Relaxed structures from a DFT study of B on Ge's site at the 30° Shockley partial in Ge (Fd-3m)

They can include metastable forms and reference structures, such as a clean host or a free molecule. Learned potentials proposed many of the starting structures, and made any amorphous part.

The defect in the dipole's cell (BGe575, charge +1), relaxed in r2SCAN:
576
Lattice="21.4749 -19.7064 0.976 20.3655 19.7064 -0.8394 0 0 16.0607" pbc="T T T"
Ge 12.51 9.427 -0.341
Ge 28.774 10.246 -0.281
Ge 17.221 6.148 -0.165
Ge 26.499 6.957 -0.194
Ge 19.521 9.42 -0.153
Ge 26.473 9.409 -0.202
Ge 14.846 10.248 -0.222
Ge 21.842 10.233 -0.151
Ge 14.867 12.723 -0.203
Ge 21.947 2.862 -0.055
Ge 17.279 3.687 -0.094
Ge 24.252 3.683 -0.084
Ge 24.191 6.14 -0.14
Ge 19.544 6.958 -0.138
Ge 21.848 12.695 -0.119
Ge 17.209 13.523 -0.132
Ge 24.164 13.512 -0.148
Ge 17.266 15.987 -0.051
Ge 24.201 15.972 -0.077
Ge 19.606 16.811 -0.029
Ge 19.752 -0.414 0.088
Ge 15.199 0.405 0.074
Ge 22.053 0.404 0.064
Ge 12.933 -0.429 0.155
Ge 12.97 -2.902 0.288
Ge 26.911 -2.853 0.26
Ge 29.337 -6.936 0.422
Ge 31.673 -3.572 0.442
Ge 10.748 -6.304 0.461
Ge 31.667 -6.072 0.52
Ge 10.739 -3.896 0.458
Ge 8.41 -7.027 0.583
Ge 6.138 -2.897 0.699
Ge 34.04 -2.822 0.88
Ge 6.2 -0.41 0.876
Ge 3.941 0.43 0.978
Ge 41.264 -0.421 1.105
Ge 38.968 0.417 1.163
Ge 4.23 2.889 1.208
Ge 6.599 3.691 1.282
Ge 34.261 -0.377 1.354
Ge 6.648 6.16 1.371
Ge 34.557 3.759 1.498
Ge 34.584 6.198 1.544
Ge 8.996 6.946 1.58
Ge 11.345 10.277 1.637
Ge 32.251 2.985 1.702
Ge 13.708 6.14 1.745
Ge 29.976 6.976 1.653
Ge 29.951 9.423 1.686
Ge 9.596 -0.653 1.795
Ge 11.432 2.812 1.753
Ge 13.753 3.672 1.832
Ge 27.729 3.69 1.845
Ge 27.675 6.144 1.798
Ge 16.036 6.965 1.825
Ge 16.021 9.432 1.801
Ge 18.352 10.241 1.849
Ge 25.314 10.224 1.815
Ge 25.311 12.676 1.841
Ge 18.459 2.865 1.938
Ge 25.432 2.864 1.92
Ge 20.774 3.679 1.941
Ge 20.712 6.139 1.88
Ge 23.028 6.952 1.869
Ge 23.001 9.41 1.854
Ge 18.366 12.706 1.882
Ge 20.693 13.52 1.896
Ge 30.098 -0.389 1.99
Ge 25.592 0.408 1.997
Ge 20.743 15.982 1.975
Ge 23.066 16.808 1.951
Ge 16.289 -0.419 2.135
Ge 23.281 -0.412 2.051
Ge 11.746 0.384 2.135
Ge 18.591 0.408 2.094
Ge 18.753 -16.818 2.198
Ge 21.077 -15.989 2.175
Ge 21.079 -3.685 2.21
Ge 16.424 -2.878 2.228
Ge 23.395 -2.869 2.211
Ge 21.137 -13.527 2.255
Ge 16.524 -12.693 2.313
Ge 23.463 -12.708 2.268
Ge 16.528 -10.24 2.338
Ge 23.485 -10.244 2.301
Ge 18.84 -9.421 2.298
Ge 25.814 -9.429 2.346
Ge 18.82 -6.963 2.283
Ge 25.806 -6.963 2.324
Ge 14.174 -6.17 2.349
Ge 21.134 -6.145 2.271
Ge 14.129 -3.713 2.293
Ge 28.097 -3.674 2.314
Ge 28.134 -6.14 2.403
Ge 9.58 -3.01 2.433
Ge 30.417 -2.812 2.386
Ge 32.244 0.637 2.369
Ge 30.493 -10.273 2.509
Ge 11.899 -9.47 2.456
Ge 11.882 -7.029 2.479
Ge 32.84 -6.941 2.565
Ge 7.255 -6.223 2.61
Ge 7.275 -3.781 2.654
Ge 35.188 -6.159 2.78
Ge 7.573 0.377 2.802
Ge 35.233 -3.692 2.87
Ge 37.599 -2.894 2.946
Ge 2.814 -0.424 2.975
Ge 0.522 0.417 3.039
Ge 37.882 -0.436 3.181
Ge 35.625 0.398 3.29
Ge 7.798 2.826 3.272
Ge 35.693 2.883 3.457
Ge 10.173 6.084 3.624
Ge 33.432 7.004 3.572
Ge 10.17 3.587 3.685
Ge 31.107 3.874 3.687
Ge 31.096 6.28 3.691
Ge 12.508 6.943 3.724
Ge 12.51 9.429 3.676
Ge 28.797 10.217 3.728
Ge 26.515 6.959 3.816
Ge 26.481 9.412 3.81
Ge 14.847 10.246 3.8
Ge 14.865 12.72 3.831
Ge 14.948 2.855 3.883
Ge 28.875 2.885 3.86
Ge 17.271 3.681 3.923
Ge 24.266 3.677 3.928
Ge 17.213 6.145 3.851
Ge 24.205 6.136 3.872
Ge 19.538 6.957 3.878
Ge 19.519 9.42 3.86
Ge 21.841 10.235 3.863
Ge 21.853 12.698 3.893
Ge 17.205 13.522 3.894
Ge 24.173 13.514 3.863
Ge 24.22 15.976 3.931
Ge 28.918 0.414 3.984
Ge 21.959 2.863 3.957
Ge 17.258 15.986 3.986
Ge 19.595 16.809 3.999
Ge 19.809 -0.411 4.087
Ge 26.652 -0.413 4.075
Ge 15.076 0.401 4.123
Ge 22.115 0.406 4.061
Ge 22.212 -16.817 4.179
Ge 17.628 -15.984 4.231
Ge 24.553 -15.988 4.197
Ge 17.6 -3.694 4.234
Ge 24.57 -3.692 4.245
Ge 19.905 -2.869 4.206
Ge 12.766 -0.456 4.233
Ge 17.672 -13.525 4.303
Ge 24.619 -13.524 4.28
Ge 19.986 -12.704 4.272
Ge 26.958 -12.712 4.343
Ge 19.998 -10.242 4.303
Ge 22.317 -9.426 4.305
Ge 15.349 -6.974 4.345
Ge 22.3 -6.964 4.289
Ge 17.656 -6.151 4.292
Ge 24.622 -6.152 4.316
Ge 12.971 -2.905 4.31
Ge 26.887 -2.862 4.283
Ge 13.07 -10.27 4.436
Ge 26.988 -10.241 4.368
Ge 15.37 -9.426 4.355
Ge 29.336 -6.945 4.438
Ge 29.326 -9.428 4.489
Ge 10.701 -6.179 4.484
Ge 31.674 -6.091 4.536
Ge 10.682 -3.714 4.49
Ge 31.684 -3.597 4.468
Ge 8.41 -7.036 4.596
Ge 6.181 -2.927 4.704
Ge 6.391 -0.458 4.822
Ge 34.071 -2.854 4.878
Ge 4.085 0.408 4.941
Ge 32.311 0.631 4.929
Ge 41.21 -0.424 5.179
Ge 4.251 2.878 5.21
Ge 34.445 -0.425 5.278
Ge 38.918 0.414 5.264
Ge 6.612 3.681 5.276
Ge 6.656 6.152 5.375
Ge 34.585 3.769 5.486
Ge 32.29 2.98 5.605
Ge 34.593 6.206 5.557
Ge 9.001 6.942 5.59
Ge 29.965 6.997 5.748
Ge 29.948 9.438 5.74
Ge 11.343 10.275 5.656
Ge 11.4 2.795 5.783
Ge 13.697 6.127 5.764
Ge 27.667 6.151 5.826
Ge 16.029 6.954 5.843
Ge 16.02 9.423 5.82
Ge 25.313 10.221 5.827
Ge 30.268 -0.368 5.924
Ge 18.465 2.866 5.948
Ge 13.735 3.654 5.851
Ge 27.718 3.696 5.869
Ge 20.716 6.14 5.89
Ge 23.031 6.952 5.877
Ge 23 9.409 5.866
Ge 18.352 10.233 5.865
Ge 18.372 12.698 5.896
Ge 25.306 12.672 5.86
Ge 20.699 13.517 5.909
Ge 25.423 2.865 5.95
Ge 20.778 3.68 5.952
Ge 20.755 15.979 5.986
Ge 23.079 16.808 5.959
Ge 16.33 -0.42 6.1
Ge 23.242 -0.415 6.111
Ge 18.625 0.409 6.073
Ge 25.538 0.409 6.089
Ge 18.746 -16.818 6.229
Ge 21.071 -15.986 6.2
Ge 21.073 -3.688 6.229
Ge 16.43 -2.878 6.234
Ge 23.386 -2.872 6.233
Ge 21.134 -13.525 6.276
Ge 16.532 -12.688 6.324
Ge 23.459 -12.702 6.288
Ge 23.485 -10.238 6.318
Ge 18.841 -9.42 6.316
Ge 18.817 -6.963 6.304
Ge 25.811 -6.956 6.339
Ge 21.13 -6.147 6.291
Ge 14.136 -3.715 6.314
Ge 28.108 -3.66 6.329
Ge 11.573 0.358 6.257
Ge 16.53 -10.236 6.354
Ge 11.9 -9.47 6.448
Ge 25.815 -9.424 6.364
Ge 11.887 -7.031 6.444
Ge 14.181 -6.171 6.358
Ge 28.143 -6.131 6.415
Ge 30.442 -2.802 6.398
Ge 30.493 -10.278 6.525
Ge 32.833 -6.944 6.591
Ge 7.249 -6.232 6.628
Ge 9.547 -3.001 6.58
Ge 7.253 -3.792 6.7
Ge 35.175 -6.151 6.81
Ge 35.21 -3.679 6.915
Ge 2.887 -0.423 6.938
Ge 7.387 0.415 6.923
Ge 37.571 -2.881 6.975
Ge 0.596 0.417 7.019
Ge 9.526 -0.647 7.253
Ge 37.706 -0.412 7.261
Ge 7.761 2.848 7.306
Ge 35.391 0.446 7.408
Ge 35.644 2.912 7.493
Ge 10.164 6.088 7.643
Ge 33.437 7.003 7.59
Ge 10.151 3.593 7.708
Ge 31.179 3.664 7.72
Ge 31.15 6.134 7.711
Ge 12.503 6.941 7.741
Ge 12.511 9.425 7.691
Ge 26.498 6.959 7.837
Ge 26.472 9.41 7.827
Ge 14.847 10.245 7.816
Ge 28.777 10.241 7.752
Ge 14.869 12.719 7.846
Ge 14.963 2.855 7.895
Ge 28.878 2.889 7.877
Ge 17.279 3.686 7.935
Ge 24.251 3.682 7.948
Ge 17.222 6.148 7.865
Ge 24.191 6.139 7.89
Ge 19.545 6.958 7.892
Ge 19.522 9.419 7.877
Ge 21.843 10.232 7.878
Ge 21.849 12.694 7.911
Ge 17.21 13.521 7.903
Ge 24.165 13.512 7.881
Ge 29.113 0.445 7.971
Ge 21.946 2.862 7.975
Ge 17.269 15.984 7.99
Ge 24.202 15.971 7.953
Ge 19.608 16.81 8.006
Ge 19.756 -0.414 8.119
Ge 26.797 -0.408 8.071
Ge 15.201 0.404 8.103
Ge 22.059 0.404 8.097
Ge 22.232 -16.816 8.187
Ge 24.569 -15.989 8.201
Ge 19.896 -2.871 8.225
Ge 12.933 -0.429 8.184
Ge 17.604 -15.988 8.255
Ge 17.661 -13.527 8.323
Ge 24.627 -13.526 8.289
Ge 19.979 -12.706 8.291
Ge 19.998 -10.244 8.32
Ge 22.318 -9.425 8.322
Ge 22.305 -6.962 8.304
Ge 17.644 -6.151 8.31
Ge 24.628 -6.147 8.331
Ge 17.591 -3.691 8.253
Ge 24.577 -3.684 8.26
Ge 12.97 -2.902 8.318
Ge 26.901 -2.863 8.301
Ge 26.966 -12.72 8.353
Ge 26.989 -10.247 8.382
Ge 15.364 -9.433 8.373
Ge 15.337 -6.979 8.364
Ge 13.053 -10.254 8.453
Ge 29.325 -9.429 8.503
Ge 29.33 -6.944 8.457
Ge 10.748 -6.305 8.491
Ge 10.739 -3.897 8.488
Ge 31.666 -3.586 8.5
Ge 8.411 -7.031 8.613
Ge 31.662 -6.083 8.557
Ge 6.139 -2.898 8.728
Ge 34.029 -2.805 8.919
Ge 6.201 -0.411 8.905
Ge 3.942 0.43 9.008
Ge 41.268 -0.423 9.152
Ge 38.974 0.414 9.229
Ge 4.23 2.888 9.238
Ge 6.599 3.691 9.312
Ge 34.198 -0.359 9.449
Ge 6.647 6.159 9.402
Ge 34.553 3.755 9.547
Ge 34.582 6.195 9.582
Ge 8.996 6.945 9.611
Ge 29.97 6.986 9.716
Ge 29.949 9.43 9.729
Ge 11.346 10.274 9.669
Ge 9.596 -0.653 9.822
Ge 11.432 2.812 9.783
Ge 32.261 2.94 9.793
Ge 13.709 6.139 9.775
Ge 27.669 6.153 9.832
Ge 16.024 9.428 9.835
Ge 25.314 10.224 9.845
Ge 13.753 3.672 9.862
Ge 27.716 3.701 9.889
Ge 20.712 6.139 9.91
Ge 16.037 6.961 9.856
Ge 23.027 6.953 9.898
Ge 23.001 9.41 9.884
Ge 18.353 10.239 9.88
Ge 18.368 12.703 9.914
Ge 25.311 12.676 9.87
Ge 20.695 13.518 9.926
Ge 18.459 2.864 9.968
Ge 25.424 2.866 9.955
Ge 20.774 3.679 9.972
Ge 20.747 15.98 10.008
Ge 23.069 16.807 9.982
Ge 23.274 -0.413 10.095
Ge 30.126 -0.372 10.084
Ge 18.591 0.407 10.123
Ge 25.581 0.41 10.059
Ge 18.761 -16.818 10.235
Ge 21.082 -15.988 10.206
Ge 21.078 -3.686 10.242
Ge 23.393 -2.87 10.247
Ge 16.288 -0.419 10.165
Ge 11.746 0.384 10.164
Ge 21.139 -13.527 10.288
Ge 16.523 -12.694 10.346
Ge 23.464 -12.708 10.3
Ge 23.484 -10.244 10.332
Ge 18.839 -9.421 10.33
Ge 18.819 -6.964 10.315
Ge 21.133 -6.145 10.304
Ge 14.129 -3.712 10.324
Ge 16.424 -2.877 10.258
Ge 16.528 -10.241 10.371
Ge 25.813 -9.43 10.378
Ge 25.804 -6.964 10.356
Ge 14.174 -6.169 10.381
Ge 28.131 -6.142 10.437
Ge 28.095 -3.675 10.351
Ge 30.41 -2.809 10.436
Ge 30.492 -10.274 10.541
Ge 11.898 -9.467 10.491
Ge 11.882 -7.026 10.511
Ge 9.58 -3.01 10.462
Ge 32.84 -6.946 10.599
Ge 7.255 -6.222 10.639
Ge 7.275 -3.781 10.683
Ge 32.236 0.64 10.694
Ge 35.18 -6.14 10.817
Ge 7.574 0.377 10.831
Ge 35.213 -3.664 10.92
Ge 37.589 -2.892 10.979
Ge 2.823 -0.425 11.007
Ge 0.535 0.417 11.075
Ge 37.85 -0.436 11.236
Ge 7.798 2.826 11.302
Ge 35.585 0.393 11.37
Ge 35.707 2.876 11.493
Ge 33.429 7.003 11.606
Ge 10.17 3.587 11.716
Ge 10.174 6.084 11.654
Ge 31.102 6.26 11.741
Ge 12.511 9.427 11.707
Ge 31.121 3.852 11.756
Ge 12.509 6.942 11.755
Ge 26.479 9.415 11.842
Ge 14.846 10.248 11.829
Ge 28.793 10.227 11.764
Ge 14.948 2.855 11.914
Ge 28.876 2.891 11.887
Ge 17.214 6.143 11.882
Ge 24.202 6.139 11.903
Ge 19.538 6.956 11.908
Ge 26.51 6.963 11.851
Ge 19.521 9.419 11.891
Ge 21.842 10.234 11.893
Ge 14.864 12.724 11.858
Ge 21.855 12.696 11.923
Ge 17.205 13.522 11.923
Ge 24.175 13.513 11.894
Ge 21.955 2.863 11.99
Ge 17.271 3.68 11.954
Ge 24.26 3.68 11.962
Ge 17.258 15.985 12.012
Ge 24.222 15.975 11.962
Ge 19.595 16.808 12.028
Ge 19.802 -0.412 12.12
Ge 26.672 -0.406 12.126
Ge 22.104 0.406 12.097
Ge 28.938 0.428 12.054
Ge 22.216 -16.817 12.211
Ge 24.555 -15.987 12.228
Ge 19.903 -2.87 12.238
Ge 15.075 0.401 12.153
Ge 17.634 -15.981 12.261
Ge 17.673 -13.526 12.335
Ge 24.62 -13.524 12.312
Ge 19.986 -12.702 12.303
Ge 19.999 -10.242 12.335
Ge 22.318 -9.423 12.336
Ge 22.302 -6.963 12.321
Ge 17.654 -6.152 12.323
Ge 24.624 -6.148 12.348
Ge 17.598 -3.695 12.266
Ge 24.575 -3.688 12.279
Ge 12.971 -2.904 12.341
Ge 26.892 -2.855 12.32
Ge 12.765 -0.455 12.263
Ge 26.959 -12.712 12.374
Ge 26.988 -10.241 12.399
Ge 15.368 -9.428 12.387
Ge 15.348 -6.975 12.377
Ge 13.069 -10.271 12.468
Ge 29.325 -9.428 12.52
Ge 29.336 -6.946 12.469
Ge 10.7 -6.176 12.515
Ge 10.681 -3.712 12.521
Ge 31.687 -3.608 12.501
Ge 8.407 -7.029 12.629
Ge 31.669 -6.094 12.564
Ge 6.182 -2.926 12.734
Ge 34.031 -2.764 12.9
Ge 6.397 -0.458 12.852
Ge 4.092 0.408 12.972
B 32.306 0.664 12.951
Ge 41.215 -0.426 13.208
Ge 4.253 2.878 13.241
Ge 34.144 -0.274 13.27
Ge 38.926 0.416 13.289
Ge 6.614 3.682 13.307
Ge 6.657 6.153 13.405
Ge 34.537 3.72 13.5
Ge 32.301 2.708 13.55
Ge 34.572 6.165 13.583
Ge 9.002 6.943 13.621
Ge 11.345 10.278 13.685
Ge 30.533 -0.234 13.843
Ge 11.4 2.795 13.814
Ge 13.697 6.127 13.795
Ge 29.962 7.003 13.776
Ge 16.021 9.422 13.847
Ge 29.946 9.442 13.771
Ge 13.735 3.654 13.882
Ge 27.72 3.697 13.899
Ge 20.714 6.14 13.922
Ge 27.665 6.151 13.856
Ge 16.029 6.953 13.872
Ge 23.029 6.953 13.909
Ge 22.999 9.41 13.897
Ge 18.353 10.233 13.895
Ge 25.312 10.221 13.86
Ge 18.373 12.698 13.925
Ge 25.305 12.673 13.892
Ge 20.699 13.516 13.938
Ge 18.463 2.866 13.98
Ge 25.424 2.868 13.98
Ge 20.776 3.681 13.984
Ge 20.755 15.978 14.015
Ge 23.08 16.808 13.989
Ge 16.326 -0.42 14.131
Ge 23.236 -0.416 14.142
Ge 18.619 0.409 14.105
Ge 25.529 0.41 14.118
Ge 21.074 -15.983 14.231
Ge 18.75 -16.816 14.26
Ge 21.137 -13.521 14.306
Ge 23.463 -12.696 14.318
Ge 23.491 -10.231 14.348
Ge 18.834 -9.428 14.346
Ge 18.813 -6.969 14.335
Ge 21.127 -6.15 14.321
Ge 14.135 -3.715 14.345
Ge 21.072 -3.69 14.26
Ge 16.429 -2.878 14.264
Ge 23.385 -2.872 14.264
Ge 11.573 0.359 14.288
Ge 16.512 -12.709 14.352
Ge 16.521 -10.252 14.384
Ge 25.823 -9.41 14.394
Ge 25.828 -6.938 14.37
Ge 14.18 -6.171 14.388
Ge 28.163 -6.099 14.444
Ge 28.152 -3.614 14.356
Ge 30.485 -2.702 14.403
Ge 11.898 -9.469 14.478
Ge 11.886 -7.03 14.475
Ge 30.494 -10.276 14.555
Ge 32.834 -6.942 14.616
Ge 9.547 -2.999 14.612
Ge 7.247 -6.227 14.66
Ge 7.252 -3.789 14.732
Ge 35.171 -6.128 14.824
Ge 35.199 -3.648 14.909
Ge 37.565 -2.877 14.995
Ge 2.893 -0.424 14.966
Ge 0.604 0.418 15.044
Ge 7.388 0.415 14.955
Ge 9.526 -0.646 15.286
Ge 37.677 -0.405 15.254
Ge 35.353 0.449 15.345
Ge 7.762 2.848 15.336
Ge 35.638 2.906 15.505
Ge 31.206 3.616 15.642
Ge 33.432 6.995 15.61
Ge 10.152 3.594 15.739
Ge 10.165 6.088 15.674
Ge 31.158 6.097 15.707
Ge 12.503 6.942 15.771
Ge 29.171 0.433 15.889
Ge 14.962 2.855 15.926
Ge 28.897 2.877 15.894
Ge 26.833 -0.4 16.066
Ge 22.233 -16.815 16.218
Ge 24.569 -15.987 16.231
Ge 17.596 -15.988 16.28
Ge 17.658 -13.529 16.349
Ge 24.629 -13.524 16.319
Ge 19.977 -12.706 16.319
Ge 19.998 -10.244 16.349
Ge 22.308 -6.96 16.333
Ge 17.642 -6.152 16.34
Ge 17.589 -3.693 16.283
Ge 24.585 -3.68 16.287
Ge 19.894 -2.872 16.254
Ge 26.968 -12.717 16.383
Ge 26.992 -10.243 16.411
Ge 15.361 -9.437 16.401
Ge 22.319 -9.423 16.351
Ge 15.336 -6.982 16.394
Ge 24.632 -6.142 16.359
Ge 13.052 -10.261 16.48
Ge 29.328 -9.423 16.532
